Relaxed point defects in TcW3Si8 (P4/mmm)

Each is one defect in a periodic cell, named by the atoms that it adds and removes. Nearby atoms may have rearranged, and its site needn't be the most stable one. Unless it was free, the lattice is the bulk crystal's, which may come from another functional.

One interstitial H atom (HSi32Tc4W12), relaxed in r2SCAN with the lattice free:
49
Lattice="9.0658 0.0033 0 0.0033 9.0658 0 -4.5312 4.5312 7.8059" pbc="T T T"
W 2.25 2.246 0.024
W 6.781 2.245 0.017
Tc 4.515 4.512 0.017
Tc 9.049 4.511 0.019
W 2.249 6.778 0.017
W 6.78 6.776 0.021
Tc 4.515 9.045 0.019
Tc 9.042 9.038 0.03
Si 4.539 2.241 1.298
Si -0.034 2.261 1.294
Si 2.245 4.536 1.298
Si 6.78 4.51 1.31
Si -0.016 6.745 1.3
Si 4.514 6.776 1.31
Si 2.268 9.028 1.294
Si 6.752 9.046 1.3
Si 6.778 2.246 2.613
Si 2.35 2.347 2.568
Si -0.021 4.51 2.633
Si 4.521 4.517 2.631
Si 2.25 6.774 2.613
Si 6.774 6.771 2.613
Si -0.109 8.95 2.589
Si 4.517 9.041 2.633
H 1.138 10.197 3.03
W 2.246 4.51 3.923
W 6.782 4.508 3.922
W -0.018 6.774 3.923
W 4.512 6.778 3.922
W 2.256 9.034 3.93
W 6.781 9.044 3.923
W -0.024 11.315 3.93
W 4.517 11.308 3.923
Si -0.02 4.508 5.219
Si 4.514 4.51 5.212
Si -2.285 6.774 5.232
Si 2.248 6.777 5.236
Si -0.026 9.033 5.23
Si 4.515 9.042 5.219
Si -2.282 11.307 5.236
Si 2.259 11.318 5.25
Si -2.292 4.511 6.532
Si 2.251 4.51 6.534
Si -0.02 6.773 6.533
Si 4.518 6.77 6.532
Si -2.286 9.039 6.533
Si 2.249 9.043 6.538
Si -0.016 11.308 6.538
Si 4.517 11.313 6.534
